Relaxed structures: amorphous SiO2/HfO2 with an oxide layer of 75% Li and 25% Ti

Each slab has the added oxide between SiO2 below and HfO2 above. Learned potentials melted, quenched and relaxed it. DFT then relaxed only its middle, for up to 12 steps.

A slab (Hf24Li6O103Si24Ti2), relaxed in r2SCAN:
159
Lattice="10.5 0 0 0 10.5 0 0 0 28" pbc="T T F"
O 4.016 4.548 5.361
O 9.2 5.596 5.433
O 5.059 8.904 5.442
O 1.372 5.433 5.481
O 3.246 7.139 5.541
O 6.581 5.103 5.567
O 7.426 7.683 5.607
O 5.934 2.507 5.725
O 7.062 10.428 5.679
O 8.515 2.015 5.828
O 2.529 9.743 5.819
Si 2.9 5.617 5.949
O 0.161 3.307 6.001
Si 5.436 4.038 6.033
Si 7.759 6.128 6.016
O 0.315 0.647 6.131
Si 3.629 8.592 6.113
Si 6.535 8.962 6.108
Si 0.003 4.905 6.154
Si 7.073 1.446 6.259
Si 9.963 1.967 6.531
Si 1.467 10.311 6.904
O 5.168 4.098 7.648
O 2.956 5.472 7.574
O 7.894 6.068 7.627
O 0.84 8.974 7.623
O 3.792 8.636 7.749
O 6.391 8.9 7.747
O 10.377 5.223 7.753
O 7.075 1.338 7.877
O 2.117 0.875 7.978
O 5.305 6.587 8.108
O 9.82 1.981 8.151
Si 4.356 5.309 8.372
O 4.625 1.343 8.457
Si 5.158 8.145 8.49
Si 9.157 5.873 8.606
O 9.522 7.473 8.958
Si 6.051 1.482 9.104
Si 0.173 8.685 9.129
Si 3.22 1.14 9.204
O 9.907 10.21 9.555
Si 9.73 1.38 9.65
O 3.069 2.656 9.862
O 9.042 4.806 9.869
O 6.329 0.179 9.954
O 5.821 2.836 10.023
O 4.274 4.992 9.967
Li 7.896 9.618 9.961
O 5.002 8.202 10.087
O 0.256 2.497 10.282
O 1.152 8.22 10.28
O 3.551 0.148 10.446
Si 4.345 3.416 10.515
O 8.365 1.585 10.585
O 1.008 5.197 10.63
Si 10.402 4.056 10.676
Li 7.508 4.935 11.061
Li 4.313 6.641 11.069
Hf 5.211 9.793 11.372
O 7.132 8.937 11.522
Hf 0.923 6.812 11.861
O 9.527 7.37 11.968
Si 7.658 1.954 12.072
O 4.337 3.447 12.115
O 7.308 3.526 12.225
O 9.939 3.866 12.193
O 2.979 6.972 12.263
O 6.215 1.153 12.454
O 7.082 6.18 12.458
Ti 7.952 7.903 12.7
O 4.205 9.125 13.017
O 8.871 1.669 13.154
Si 2.992 8.131 13.388
O 1.467 8.669 13.439
Ti 4.934 2.336 13.459
Si 9.838 2.95 13.52
O 0.741 5.833 13.637
Hf 7.237 4.849 13.916
O 0.76 2.502 14.116
O 6.749 8.444 14.119
O 9.136 9.05 14.06
O 3.374 1.82 14.276
Li 5.259 7.511 14.333
O 5.999 3.228 14.474
O 9.041 3.977 14.51
O 5.762 5.805 14.946
O 3.366 7.461 14.861
O 8.35 6.438 15.02
Hf 0.318 9.285 15.03
Si 1.942 1.862 15.08
Hf 10.234 5.739 15.285
O 1.439 0.381 15.485
Hf 7.902 8.425 15.65
O 0.251 7.538 15.986
O 2.093 2.797 16.397
Si 5.432 5.502 16.479
Si 3.156 7.167 16.457
O 9.381 9.628 16.608
O 4.615 4.113 16.702
O 6.466 9.158 16.792
O 10.132 4.627 16.92
O 2.275 5.854 16.892
O 4.632 6.809 17.046
O 2.557 8.486 17.138
O 6.658 5.285 17.506
Hf 2.728 4.046 17.737
O 6.663 1.591 17.841
Li 0.906 7.657 17.774
O 4.091 0.709 17.892
O 9.863 1.639 17.998
Hf 6.089 3.382 18.273
Hf 6.009 10.28 18.32
Hf 9.79 3.515 18.429
Hf 9.59 10.294 18.492
Hf 2.883 9.921 18.551
O 0.821 9.342 18.944
O 1.174 3.756 19.034
O 4.277 3.651 19.075
O 7.91 3.723 19.09
O 4.508 8.979 19.097
O 7.865 9.456 19.055
Li 6.205 6.499 19.188
O 2.677 5.208 20.684
O 6.179 5.209 20.683
O 9.678 5.208 20.682
O 2.676 10.46 20.695
O 6.179 10.459 20.693
O 9.676 10.46 20.698
O 2.678 2.679 20.882
O 6.175 2.68 20.883
O 9.676 2.681 20.884
O 2.677 7.934 20.887
O 6.176 7.933 20.887
O 9.677 7.933 20.888
Hf 0.927 3.794 21.165
Hf 4.426 3.793 21.167
Hf 7.926 3.795 21.165
Hf 0.927 9.048 21.18
Hf 4.428 9.046 21.177
Hf 7.927 9.047 21.178
Hf 2.677 1.211 22.277
Hf 6.176 1.208 22.276
Hf 9.675 1.212 22.279
Hf 2.676 6.455 22.27
Hf 6.176 6.456 22.27
Hf 9.676 6.455 22.27
O 0.926 5.16 22.639
O 4.428 5.16 22.64
O 7.929 5.161 22.64
O 0.927 2.356 22.694
O 4.425 2.354 22.698
O 7.924 2.356 22.695
O 0.927 7.6 22.698
O 4.425 7.6 22.699
O 7.924 7.601 22.698
O 0.928 10.414 22.654
O 4.431 10.412 22.651
O 7.925 10.414 22.654

A slab (Hf24Li6O103Si24Ti2), relaxed in r2SCAN:
159
Lattice="10.5 0 0 0 10.5 0 0 0 28" pbc="T T F"
O 4.233 2.712 5.346
O 6.726 3.791 5.276
O 1.91 1.123 5.735
O 9.252 4.657 5.772
O 4.84 5.424 5.939
Si 5.255 3.833 5.961
O 0.233 6.815 6.089
O 0.331 9.541 6.111
Si 3.357 1.663 6.262
Si 7.985 3.82 6.303
O 4.16 0.255 6.489
O 8.288 2.269 6.622
O 8.543 8.26 6.564
Si 10.364 5.351 6.727
Si 10.164 8.204 6.724
Si 1.011 0.326 6.837
O 1.026 4.237 6.87
O 6.202 9.382 6.963
O 4.175 7.852 7.096
Si 4.406 6.244 7.305
Si 4.647 9.438 7.343
O 10.489 1.35 7.542
O 2.946 2.609 7.543
O 5.408 3.419 7.557
Si 7.622 9.087 7.617
O 7.623 4.59 7.694
O 3.037 5.492 7.696
Si 8.918 1.454 7.86
Si 2.288 4.052 7.871
O 8.337 10.475 7.954
O 1.908 10.267 8.061
O 9.9 5.67 8.259
O 10.433 8.205 8.338
Si 6.268 4.406 8.547
O 5.475 5.844 8.514
O 4.267 9.809 8.884
O 7.386 8.302 9.002
O 8.599 2.178 9.258
Si 10.288 6.881 9.265
O 1.786 3.905 9.373
Si 2.819 10.345 9.432
O 6.588 3.745 9.991
Li 1.284 2.198 10.11
O 2.699 1.203 10.178
O 1.032 6.311 10.162
O 9.197 7.265 10.433
Si 7.584 2.516 10.493
Si 7.656 7.871 10.534
Si 1.59 4.881 10.648
O 2.587 9.15 10.565
O 6.702 1.22 10.872
O 6.674 6.788 11.113
O 3.02 5.086 11.363
O 0.685 3.851 11.513
Li 4.893 6.637 11.496
O 7.53 9.275 11.472
O 8.417 3.065 11.766
O 4.878 10.074 11.84
Si 6.444 10.476 11.897
Li 7.173 5.284 12.024
Si 3.381 9.412 11.952
O 10.31 0.825 12.211
O 3.701 7.932 12.578
Hf 10.134 2.876 12.81
Si 3.498 4.589 12.857
O 5.065 5.045 12.857
Li 8.898 9.999 12.867
O 2.391 10.263 12.937
Si 0.917 0.323 13.315
O 3.226 3.077 13.251
O 6.931 0.406 13.393
O 9.997 4.458 13.946
O 2.634 5.548 13.902
O 7.735 5.878 13.944
O 1.103 1.762 14.074
O 0.062 9.638 14.09
Ti 3.376 7.206 14.245
O 10.145 7.103 14.288
Si 9.241 5.773 14.53
Hf 5.947 5.142 14.733
O 7.054 3.334 14.785
O 4.928 6.91 15.01
O 2.04 8.175 14.974
Si 0.425 8.332 15.057
Hf 6.572 1.293 15.232
Hf 2.96 2.439 15.159
O 4.502 1.057 15.341
O 4.346 3.954 15.537
Li 1.345 5.048 15.588
O 8.573 1.437 15.732
O 9.277 5.431 16.128
O 1.598 3.329 16.291
O 0.545 0.524 16.58
O 0.004 8.384 16.597
O 6.37 10.174 16.615
Hf 8.005 3.646 16.727
O 6.495 5.202 16.681
Si 9.575 1.048 16.973
O 6.352 2.522 17.102
O 1.432 6.085 17.158
Hf 4.494 0.342 17.4
O 3.473 2.074 17.48
Hf 4.668 3.912 17.597
O 2.954 9.65 17.64
O 9.605 2.562 17.671
O 4.151 6.028 17.813
Hf 9.978 6.311 17.986
O 8.935 10.466 18.005
O 8.283 7.545 18.136
Hf 1.058 9.637 18.105
Hf 1.393 2.829 18.263
O 8.406 4.863 18.395
Hf 7.202 9.514 18.449
Hf 6.735 6.204 18.505
Ti 2.538 5.918 18.579
O 2.958 4.126 18.712
O 5.741 0.466 18.944
O 0.873 0.966 19.014
O 0.477 4.556 18.961
O 0.594 7.796 18.993
O 5.894 7.996 18.952
O 5.861 4.428 19.072
Li 8.632 3.118 19.403
O 1.911 2.66 20.618
O 7.161 2.663 20.617
O 1.909 6.151 20.619
O 7.16 6.153 20.619
O 1.907 9.652 20.615
O 7.157 9.656 20.614
O 4.634 2.653 20.818
O 9.882 2.655 20.812
O 4.631 6.151 20.819
O 9.881 6.154 20.815
O 4.629 9.649 20.812
O 9.88 9.655 20.806
Hf 0.495 0.904 21.098
Hf 5.743 0.901 21.099
Hf 0.498 4.404 21.102
Hf 5.748 4.403 21.105
Hf 0.494 7.903 21.098
Hf 5.743 7.901 21.101
Hf 3.159 2.651 22.205
Hf 8.409 2.653 22.202
Hf 3.157 6.148 22.207
Hf 8.409 6.154 22.204
Hf 3.156 9.647 22.202
Hf 8.408 9.653 22.198
O 1.861 0.905 22.572
O 4.301 0.895 22.625
O 7.112 0.907 22.571
O 9.553 0.901 22.623
O 1.864 4.403 22.58
O 4.307 4.399 22.631
O 7.115 4.406 22.581
O 9.557 4.402 22.625
O 1.86 7.9 22.574
O 4.302 7.901 22.629
O 7.113 7.908 22.573
O 9.553 7.907 22.623

A slab (Hf24Li6O103Si24Ti2), relaxed in r2SCAN:
159
Lattice="10.5 0 0 0 10.5 0 0 0 28" pbc="T T F"
O 2.177 1.953 5.046
O 4.917 3.121 5.308
O 10.025 1.533 5.464
O 7.594 2.522 5.56
O 1.139 9.95 5.566
O 7.888 10.375 5.693
Si 1.027 1.058 5.824
Si 3.613 2.255 5.819
O 4.228 0.771 5.993
Si 8.544 1.323 6.109
Si 6.32 3.353 6.145
O 7.317 7.693 6.09
O 6.665 4.953 6.152
O 0.892 7.412 6.305
O 9.104 5.886 6.426
O 3.289 8.769 6.444
O 0.946 4.78 6.647
Si 1.653 8.799 6.613
Si 7.544 6.204 6.733
Si 7.343 9.203 6.693
Si 0.102 6.146 6.954
Si 4.272 9.977 6.962
O 3.107 3.1 7.119
O 5.803 9.532 7.085
O 1.308 1.248 7.43
O 6.145 2.661 7.623
Si 2.081 4.221 7.654
O 8.712 1.345 7.753
O 3.034 5.487 8.01
O 8.376 9.32 7.973
O 1.35 9.315 8.155
O 3.615 0.023 8.347
O 7.179 6.339 8.311
Si 2.012 0.276 8.541
Li 10.435 2.116 8.479
O 10.498 6.438 8.534
O 4.882 7.103 8.838
Si 8.544 0.18 8.877
O 1.303 3.482 8.892
O 5.076 4.501 9.028
Si 6.082 3.275 9.148
Si 4.093 5.755 9.178
Si 6.345 7.001 9.529
O 9.92 0.328 9.625
O 7.567 3.832 9.581
O 7.231 0.379 9.755
O 1.669 0.789 10.017
O 6.558 8.47 10.062
Si 0.041 6.374 10.162
O 5.503 2.357 10.339
Si 1.477 3.639 10.535
O 9.01 6.027 10.521
O 0.864 5.11 10.709
O 3.676 6.012 10.707
Si 7.862 4.943 10.755
O 6.562 5.962 10.801
O 0.615 7.689 10.886
Si 6.702 9.829 10.883
Si 0.08 0.995 11.015
O 3.021 3.607 10.975
O 0.657 2.541 11.341
O 9.001 1.635 11.427
O 5.375 0.04 11.508
Si 5.437 1.665 11.799
Si 3.561 4.879 11.876
O 7.761 9.585 12.027
O 8.148 4.139 12.127
O 0.219 10.348 12.155
Si 8.312 2.538 12.544
Ti 0.659 8.602 12.494
O 6.738 2.063 12.718
O 4.894 4.559 12.72
O 4.271 1.935 12.871
O 2.395 5.344 12.85
O 2.402 9.22 12.902
Li 3.637 0.147 12.975
Li 6.303 5.916 13.071
O 9.457 7.935 13.097
Si 8.018 8.657 13.348
O 6.86 7.612 13.653
O 9.044 2.345 13.97
Hf 4.944 3.23 14.41
O 1.087 7.711 14.35
O 8.285 9.75 14.529
Li 0.274 2.919 14.576
Hf 2.187 5.988 14.677
Li 9.811 7.014 14.747
Ti 2.663 8.929 14.717
O 3.687 7.496 14.834
O 3.779 10.374 14.93
O 6.562 4.126 14.993
O 0.594 4.735 15.056
Li 5.62 7.782 15.061
O 3.706 4.623 15.222
Hf 8.824 0.885 15.41
O 0.231 1.268 16.002
O 4.162 2.285 16.14
O 7.215 1.397 16.361
O 5.944 6.555 16.501
O 9.254 6.567 16.511
O 2.05 9.435 16.612
O 2.012 6.213 16.727
Hf 7.153 4.861 16.767
Hf 3.901 0.336 16.918
O 5.553 9.49 16.867
Hf 0.141 4.835 16.987
O 8.931 3.868 17.055
Hf 3.71 4.246 17.192
O 9.044 10.163 17.249
Hf 0.6 0.108 17.593
O 1.859 3.638 17.602
O 5.674 3.894 17.74
Hf 6.995 0.074 17.808
Hf 2.109 7.632 18.144
Hf 5.559 7.649 18.098
Hf 9.079 7.666 18.174
O 2.4 1.018 18.279
O 3.893 5.97 18.435
O 3.778 8.626 18.425
O 0.375 8.723 18.442
O 5.176 1.031 18.499
O 7.461 6.117 18.487
O 0.256 6.195 18.535
O 7.314 8.664 18.545
O 0.185 3.675 19.319
O 3.781 3.365 19.376
O 7.426 3.618 19.443
O 0.15 1.121 19.484
Hf 1.896 2.642 19.509
O 7.517 1.115 19.556
Hf 5.689 2.694 19.601
Hf 9.067 2.665 19.934
O 2.066 7.058 20.194
O 5.568 7.057 20.188
O 9.08 7.053 20.193
Hf 0.338 5.52 20.392
Hf 3.838 5.523 20.391
Hf 7.343 5.521 20.39
O 2.087 4.535 20.889
O 5.588 4.537 20.888
O 9.086 4.53 20.898
O 2.071 9.628 20.87
O 5.576 9.63 20.859
O 9.071 9.624 20.873
Hf 0.317 0.227 21.418
Hf 3.818 0.229 21.407
Hf 7.319 0.228 21.419
O 2.077 1.565 21.573
O 5.575 1.564 21.575
O 9.078 1.56 21.591
Hf 2.074 7.96 21.999
Hf 5.574 7.965 21.994
Hf 9.077 7.957 22.001
O 0.328 6.706 22.137
O 3.827 6.71 22.131
O 7.328 6.712 22.128
O 0.323 9.146 22.719
O 7.317 9.149 22.719
O 3.83 9.151 22.711

A slab (Hf24Li6O103Si24Ti2), relaxed in r2SCAN:
159
Lattice="10.5 0 0 0 10.5 0 0 0 28" pbc="T T F"
O 7.251 0.693 5.385
O 0.292 7.362 5.415
O 4.544 0.043 5.468
O 1.915 9.595 5.54
O 9.718 9.804 5.5
O 3.735 7.748 5.61
O 0.119 4.393 5.833
O 5.562 2.706 5.858
Si 5.759 1.071 6.022
Si 0.486 8.895 5.985
Si 3.477 9.357 5.99
Si 8.717 0.44 6.117
O 9.642 1.796 6.115
O 4.323 5.068 6.115
Si 0.344 5.976 6.312
Si 3.5 6.407 6.572
Si 5.507 4.121 6.73
Si 10.071 3.192 6.827
O 1.92 6.02 6.789
O 6.832 5.11 6.862
O 9.479 6.137 7.241
O 5.866 0.78 7.618
O 8.721 3.647 7.592
O 0.529 8.757 7.619
O 3.595 9.379 7.619
O 8.28 10.356 7.588
Si 8.234 5.179 7.729
O 0.654 3.058 8.043
O 4.152 6.838 7.999
O 6.113 8.684 8.004
O 5.189 3.599 8.238
Si 6.819 10.139 8.271
Si 4.563 8.34 8.423
O 0.574 0.648 8.615
Si 0.458 9.596 8.991
O 3.698 1.356 9.242
O 8.057 5.82 9.164
Si 0.453 2.12 9.395
Si 4.577 2.72 9.467
O 9.679 9.095 9.849
O 1.871 9.664 9.898
O 7.129 10.064 9.863
O 4.4 8.408 10.018
Si 2.683 0.564 10.313
O 3.721 3.835 10.32
O 5.831 2.263 10.418
O 9.982 2.956 10.426
O 1.617 1.821 10.535
Si 7.561 5.957 10.661
Si 8.53 9.916 10.674
O 9.073 0.906 10.821
O 6.563 4.717 10.848
O 6.655 7.275 10.788
Si 5.136 7.596 11.216
Si 6.367 3.291 11.537
O 4.291 6.213 11.538
O 3.407 0.317 11.711
Si 3.891 4.619 11.741
Li 1.271 3.441 11.813
O 8.736 5.948 11.753
Si 9.297 2.171 11.903
O 7.762 2.834 12.177
O 8.393 9.289 12.176
Li 2.356 6.653 12.349
O 5.068 3.675 12.532
O 2.516 4.691 12.535
O 5.154 8.523 12.503
O 10.142 3.334 12.838
O 2.006 8.364 12.992
O 9.409 1.035 13.22
Hf 9.091 4.925 13.38
Hf 3.736 9.741 13.363
Si 8.839 10.076 13.543
Li 4.496 2.548 14.004
O 5.049 0.677 14.077
Li 6.303 8.273 14.15
O 7.428 4.761 14.336
Si 1.244 8.955 14.302
O 10.059 9.183 14.285
O 7.453 10.051 14.46
O 10.149 6.077 14.572
O 2.136 10.27 14.583
O 4.386 8.428 14.885
Si 6.349 0.639 15.05
O 7.2 1.982 15.081
Li 1.446 5.589 15.315
O 1.374 7.85 15.514
O 7.903 7.777 15.477
O 4.832 2.989 15.821
Ti 9.675 7.429 15.804
Hf 6.819 3.729 15.886
Hf 3.474 7.736 16.423
O 5.723 0.335 16.575
O 2.903 5.869 16.612
O 0.908 4.298 16.683
O 5.936 5.52 16.698
O 1.963 1.768 16.85
O 8.694 3.694 16.884
Ti 0.361 2.591 17.035
O 9.063 6.432 17.136
Hf 3.893 1.917 17.211
O 9.303 1.282 17.301
Hf 7.139 7.088 17.271
O 5.229 8.121 17.515
O 10.224 8.676 17.464
Li 9.893 5.049 17.815
O 2.696 8.899 17.835
O 6.486 3.155 18.07
O 3.659 3.522 18.34
Hf 2.147 4.98 18.251
O 7.505 8.809 18.328
Hf 5.712 9.874 18.384
Hf 9.102 10.076 18.356
Hf 8.405 2.66 18.536
Hf 5.384 4.789 18.52
O 0.032 3.092 18.728
O 4.191 0.677 18.812
O 0.757 6.364 18.892
Hf 1.224 8.58 18.901
O 7.397 0.799 18.981
O 7.052 5.932 18.987
O 3.791 6.004 19.023
O 0.388 0.001 19.093
O 2.058 4.608 20.6
O 5.558 4.606 20.598
O 9.055 4.609 20.601
O 2.06 9.859 20.597
O 5.556 9.855 20.599
O 9.055 9.858 20.596
O 2.058 1.885 20.793
O 5.557 1.882 20.794
O 9.057 1.884 20.792
O 2.057 7.133 20.791
O 5.557 7.131 20.793
O 9.056 7.133 20.793
Hf 0.307 0.771 21.08
Hf 3.807 0.768 21.084
Hf 7.306 0.768 21.084
Hf 0.306 6.019 21.084
Hf 3.806 6.017 21.082
Hf 7.306 6.017 21.084
Hf 2.058 3.354 22.184
Hf 5.558 3.353 22.182
Hf 9.057 3.353 22.184
Hf 2.058 8.604 22.18
Hf 5.557 8.601 22.182
Hf 9.057 8.604 22.18
O 0.306 9.897 22.55
O 0.307 2.205 22.608
O 3.807 2.204 22.611
O 7.308 2.204 22.61
O 0.307 4.647 22.557
O 3.808 4.645 22.555
O 7.305 4.644 22.556
O 0.307 7.456 22.608
O 3.806 7.453 22.607
O 7.307 7.454 22.609
O 3.806 9.894 22.556
O 7.307 9.895 22.555

A slab (Hf24Li6O103Si24Ti2), relaxed in r2SCAN:
159
Lattice="10.5 0 0 0 10.5 0 0 0 27" pbc="T T F"
O 6.674 5.241 5.053
O 9.338 4.465 5.193
O 5.724 2.921 5.297
O 8.583 6.984 5.282
O 5.652 0.36 5.426
O 3.814 4.537 5.508
O 0.122 8.522 5.524
O 7.84 9.416 5.52
O 0.932 2.723 5.569
Si 8.158 5.497 5.682
O 5.369 8.294 5.672
O 1.144 0.239 5.767
Si 5.435 4.437 5.751
O 3.397 1.702 5.86
O 3.029 6.829 5.889
Si 9.041 8.372 5.938
Si 5.002 1.686 6.043
Si 0.051 3.935 6.147
Si 6.322 9.556 6.086
Si 1.845 1.586 6.269
O 1.177 5.092 6.369
O 2.973 9.179 6.414
Si 1.333 9.261 6.371
Si 2.759 5.348 6.47
Si 4.019 7.942 6.504
O 5.596 4.886 7.313
O 8.157 5.403 7.31
O 9.838 3.473 7.542
O 5.412 1.902 7.588
O 8.956 8.503 7.56
O 6.14 9.698 7.704
O 1.737 1.59 7.889
O 4.577 7.365 7.941
O 0.969 8.95 7.927
O 3.217 5.222 8.053
Si 8.679 4.283 8.36
Si 4.744 5.787 8.366
O 9.903 0.354 8.622
Si 9.995 9.21 8.573
O 7.448 3.324 8.818
Si 6.229 2.275 8.927
Si 0.643 1.328 9.102
Si 6.338 9.84 9.297
O 6.797 0.906 9.546
O 9.318 4.811 9.767
O 4.763 9.936 9.824
O 0.103 2.618 9.875
O 5.289 5.576 9.88
O 5.136 2.911 10.008
O 10.196 8.43 9.986
O 7.143 8.737 10.039
O 2.447 8.558 10.098
O 1.406 0.544 10.285
Si 1.046 8.156 10.835
Si 3.764 9.17 10.802
Si 9.871 3.681 10.851
Si 5.023 4.286 10.916
Li 6.254 7.491 10.961
Li 5.037 1.129 11.241
O 1.258 6.679 11.376
O 8.589 3.017 11.57
O 3.566 4.494 11.552
O 4.445 8.027 11.703
Si 1.693 0.155 11.81
O 3.311 10.433 11.79
O 0.453 4.197 11.953
O 6.234 4.207 12.014
O 0.943 9.214 12.12
Ti 1.971 5.24 12.243
O 6.423 1.53 12.363
Si 7.226 2.886 12.455
O 1.137 1.183 12.87
O 6.314 8.717 13.414
Ti 4.529 8.175 13.624
Li 6.855 0.279 13.693
O 2.026 5.66 13.937
Li 10.463 9.002 13.889
O 7.626 3.208 13.99
O 4.547 6.448 14.018
Li 6.632 5.068 14.095
O 8.168 6.677 14.078
Si 7.614 8.178 14.191
O 3.15 9.196 14.189
O 8.62 9.451 14.162
Si 1.175 1.802 14.365
O 2.431 2.812 14.494
Li 0.608 4.431 14.46
O 10.354 2.674 14.607
O 1.362 0.603 15.482
O 6.809 0.534 15.643
Hf 8.568 3.025 15.727
Hf 3.51 6.267 15.789
O 7.228 8.09 15.841
O 4.693 4.477 15.872
O 9.854 4.744 15.937
O 7.35 4.808 15.918
O 4.643 8.177 15.867
O 9.813 8.141 16.031
O 4.129 1.078 16.125
O 9.313 1.13 16.248
Hf 3.18 9.724 16.182
Hf 3.339 2.998 16.279
Hf 8.582 6.384 16.27
Hf 8.382 9.895 16.304
O 2.172 7.7 16.447
O 2.232 4.887 16.584
O 7.047 2.716 17.235
Hf 5.837 1.012 17.344
Hf 0.46 1.052 17.445
Hf 6.014 4.549 17.448
O 1.748 2.625 17.474
Hf 5.88 8.076 17.506
Hf 0.604 8.209 17.538
Hf 0.565 4.423 17.553
O 1.755 9.933 17.646
O 4.566 6.316 17.771
O 7.194 6.423 17.778
O 7.045 9.787 17.831
O 9.784 2.895 17.942
O 10.077 6.327 17.929
O 4.497 9.728 17.907
O 4.613 2.886 17.964
O 9.759 9.814 17.979
O 0.47 1.073 19.609
O 5.719 1.065 19.604
O 0.464 4.582 19.605
O 5.713 4.568 19.599
O 0.472 8.088 19.616
O 5.72 8.063 19.607
O 3.189 1.071 19.801
O 8.439 1.072 19.805
O 3.184 4.571 19.792
O 8.436 4.577 19.799
O 3.19 8.074 19.804
O 8.442 8.076 19.811
Hf 4.3 2.822 20.081
Hf 9.549 2.827 20.085
Hf 4.304 6.32 20.082
Hf 9.554 6.326 20.095
Hf 4.305 9.822 20.087
Hf 9.558 9.826 20.099
Hf 1.716 1.075 21.194
Hf 6.965 1.07 21.192
Hf 1.716 4.575 21.189
Hf 6.962 4.571 21.187
Hf 1.722 8.076 21.199
Hf 6.967 8.069 21.195
O 0.415 2.834 21.559
O 2.859 2.826 21.611
O 5.664 2.821 21.558
O 8.107 2.823 21.61
O 0.423 6.33 21.569
O 2.866 6.321 21.61
O 5.669 6.314 21.561
O 8.111 6.319 21.62
O 0.421 9.834 21.58
O 2.865 9.827 21.616
O 5.67 9.818 21.565
O 8.111 9.823 21.622

A slab (Hf24Li6O103Si24Ti2), relaxed in r2SCAN:
159
Lattice="10.5 0 0 0 10.5 0 0 0 28" pbc="T T F"
O 9.456 5.36 5.389
O 6.75 5.894 5.411
O 4.896 7.964 5.385
O 4.37 0.25 5.685
O 0.571 7.324 5.685
O 1.628 4.806 5.771
O 4.18 5.397 5.843
O 2.514 9.02 5.787
Si 5.356 6.507 6.004
O 3.513 2.834 6.13
Si 0.357 5.767 6.124
Si 4.083 9.208 6.109
O 0.042 10.028 6.139
O 6.089 2.103 6.152
Si 8.049 5.33 6.216
Si 1.043 8.726 6.346
Si 3.06 4.377 6.444
Si 4.574 1.642 6.503
O 7.927 3.803 6.724
O 8.487 1.21 6.921
Si 7.349 2.369 7.133
Si 9.803 0.37 7.343
O 8.207 6.273 7.536
O 5.62 6.753 7.587
O 0.142 5.611 7.745
O 4.476 9.098 7.69
O 1.114 8.47 7.938
O 0.369 1.413 8.048
O 4.504 1.344 8.108
O 2.906 4.525 8.067
Si 4.758 7.742 8.524
O 9.441 9.755 8.472
O 6.78 2.412 8.669
Si 9.351 6.058 8.65
O 3.315 7.041 8.69
Li 3.284 2.905 9.125
Si 0.017 8.71 9.096
Si 3.266 5.578 9.325
Si 5.56 1.569 9.361
O 8.731 4.866 9.547
O 9.643 7.39 9.462
Si 0.519 1.868 9.616
O 1.482 3.176 9.818
O 9.54 2.34 10.046
O 4.62 5.176 9.964
O 5.399 8.145 9.953
O 5.853 0.184 10.123
O 1.961 5.621 10.317
O 4.744 2.522 10.392
O 0.844 8.929 10.444
O 1.289 0.849 10.581
Si 9.08 3.771 10.669
O 3.413 9.779 10.69
Si 5.002 9.466 10.836
Si 1.354 4.324 11.025
Si 1.859 9.947 11.188
Li 5.74 5.638 11.287
O 10.318 4.437 11.458
O 7.865 3.488 11.653
Si 4.848 2.733 12.036
O 2.168 3.938 12.324
O 5.369 9.155 12.373
O 4.948 4.281 12.508
O 3.593 1.922 12.638
O 6.113 1.912 12.558
O 8.556 1.076 12.784
O 1.784 9.683 12.761
Si 7.63 2.394 12.876
O 6.087 6.737 13.188
Si 2.361 2.693 13.367
O 7.774 9.05 13.409
Si 6.305 8.355 13.491
O 1.074 1.802 13.583
Li 2.453 7.951 13.649
Ti 4.92 5.409 14.019
Si 8.295 0.011 14.051
O 7.808 3.257 14.218
O 0.331 5.212 14.266
O 3.24 6.149 14.27
Hf 1.297 0.034 14.615
Li 9.019 4.75 14.598
O 2.848 3.478 14.726
O 9.755 10.261 14.72
O 7.081 0.715 14.89
Li 5.098 0.287 15.016
O 5.785 8.576 14.998
Ti 1.756 5.146 15.123
O 3.129 0.841 15.171
O 5.576 4.336 15.229
O 2.12 8.783 15.277
Hf 6.9 2.881 16.053
O 8.697 4.201 16.419
Hf 2.991 2.304 16.543
O 1.522 6.407 16.535
O 1.058 1.257 16.59
O 5.104 1.758 16.639
O 1.265 3.883 16.651
O 4.763 6.577 16.68
O 8.112 6.96 16.684
O 8.409 1.699 16.845
Hf 3.017 7.882 16.809
Hf 6.343 7.904 16.878
Hf 10.07 2.83 17.149
Li 9.872 7.865 17.177
O 4.537 9.168 17.273
O 3.497 3.933 17.788
O 6.574 4.202 17.784
O 6.859 9.569 17.86
O 9.888 9.594 17.86
Hf 8.305 5.47 18.067
O 2.016 8.871 18.113
Hf 5.039 0.374 18.181
Hf 4.859 5.254 18.229
Hf 1.121 0.031 18.276
Hf 8.355 0.287 18.265
Hf 1.25 5.371 18.262
O 3.083 1.172 18.45
O 10.039 4.157 18.59
O 10.139 6.628 18.63
O 3.051 6.481 18.705
O 6.541 6.683 18.701
O 6.627 1.429 18.818
O 10.108 1.511 18.778
O 1.331 0.23 20.354
O 4.841 0.23 20.356
O 8.332 0.228 20.359
O 1.331 5.48 20.355
O 4.838 5.481 20.357
O 8.332 5.477 20.358
O 1.33 2.753 20.547
O 4.833 2.755 20.549
O 1.333 8.004 20.547
O 8.33 2.753 20.555
O 4.835 8.005 20.55
O 8.333 8.003 20.552
Hf 3.083 1.641 20.838
Hf 6.582 1.637 20.844
Hf 10.081 1.638 20.841
Hf 3.084 6.89 20.838
Hf 6.584 6.888 20.842
Hf 10.082 6.889 20.84
Hf 1.332 4.224 21.936
Hf 4.833 4.224 21.939
Hf 8.332 4.224 21.942
Hf 1.335 9.474 21.937
Hf 4.836 9.474 21.939
Hf 8.335 9.473 21.942
O 3.084 0.267 22.307
O 6.583 0.264 22.317
O 10.083 0.266 22.314
O 3.082 5.517 22.308
O 6.582 5.514 22.316
O 10.081 5.516 22.313
O 3.081 3.076 22.363
O 6.58 3.074 22.369
O 10.083 3.076 22.366
O 3.084 8.327 22.364
O 6.584 8.323 22.368
O 10.086 8.326 22.365
